Hexagonal NbTaAl from first principles

NbTaAl was modelled from TiTaAl (P63/mmc; itself a constructed crystal) by replacing Ti by Nb.

How was it computed?
We optimised the atoms and lattice with plane-wave r2SCAN in VASP, keeping the symmetry. We then ran the hybrid HSE06 (VASP) and RPA@r2SCAN (VASP) on the result. For comparison we relaxed it with PBEsol (VASP).

Computing times, on virtual CPUs of a shared Intel Xeon server
Method | k-points | One run
r2SCAN (VASP) | 9×9×7 | not given
PBEsol (VASP) | 9×9×7 | not given
mBEEF (VASP) | 9×9×7 | not given
HSE06 (VASP) | 8×8×6 | not given
RPA@r2SCAN (VASP) | n/a | not given
PBEsol+DMFT (w2dynamics) | 12×12×10 | 10 min on 8 CPUs
One run is the wall time to compute the 6-atom cell from scratch, at fixed geometry with those k-points, plus any analysis of its bands, orbitals and charges, which differs between methods. HSE06 (VASP) takes its exact exchange from every second k-point along each axis. The RPA's time for a cell covers about twenty starts of its program, on the primitive cell and several k-meshes, which count as one run. DMFT's k-points and times are for primitive cells, which can have fewer atoms, and one run covers its bands and all the iterations of its loop.

The RPA's numerical error is about 5 meV per atom in a crystal with a clear gap and 15 in one without, or at times three times that, so it doesn't resolve smaller differences. HSE06 tends to make a metal's bands too wide and its moments too large, so a GGA is often nearer to measurement. The density of states is a broadened average over interpolated bands, and can be 20% or more from the value at the Fermi level itself.

Where are the atoms?
The crystal is hexagonal (P63/mmc). Its primitive cell in fractional coordinates:
a, b, c = 4.656, 4.656, 5.456 Å; α, β, γ = 90°, 90°, 120°
Al 0.3333 0.6667 0.75
Al 0.6667 0.3333 0.25
Nb 0.3333 0.6667 0.25
Nb 0.6667 0.3333 0.75
Ta 0 0 0
Ta 0 0 0.5

What is known of its stability?
At 0 K, PBEsol finds no imaginary vibration at the zone centre, though the machine-learned potential PET-OMAD-S finds a vibration that is very soft or unstable.

What does the calculation predict?
Property | r2SCAN | HSE06 | PBEsol | RPA@r2SCAN
Formation energy (eV/atom) | −0.220 | n/a | −0.163 | −0.183
Volume per atom (Å³) | 17.07 | n/a | 16.77 | n/a
Bulk modulus (GPa) | 176 | n/a | 177 | n/a
Density of states at E_F (states/eV per atom) | 0.62 | 0.45 | 0.69 | n/a
Shear modulus (GPa) | 70 | n/a | 67 | n/a
Debye temperature from elasticity (K) | 347 | n/a | 338 | n/a

It has no band gap in r2SCAN, and the states at the Fermi level are mainly Nb d and Ta d. It has none in HSE06 either. Dynamical mean-field theory (PBEsol+DMFT in w2dynamics; U = 3 eV and J = 0.48 eV on Nb d) describes the paramagnet at 600 K. Such results depend on U and J. The paramagnet is a Fermi liquid. It has a mass enhancement of 1.1 and no large unscreened d moment.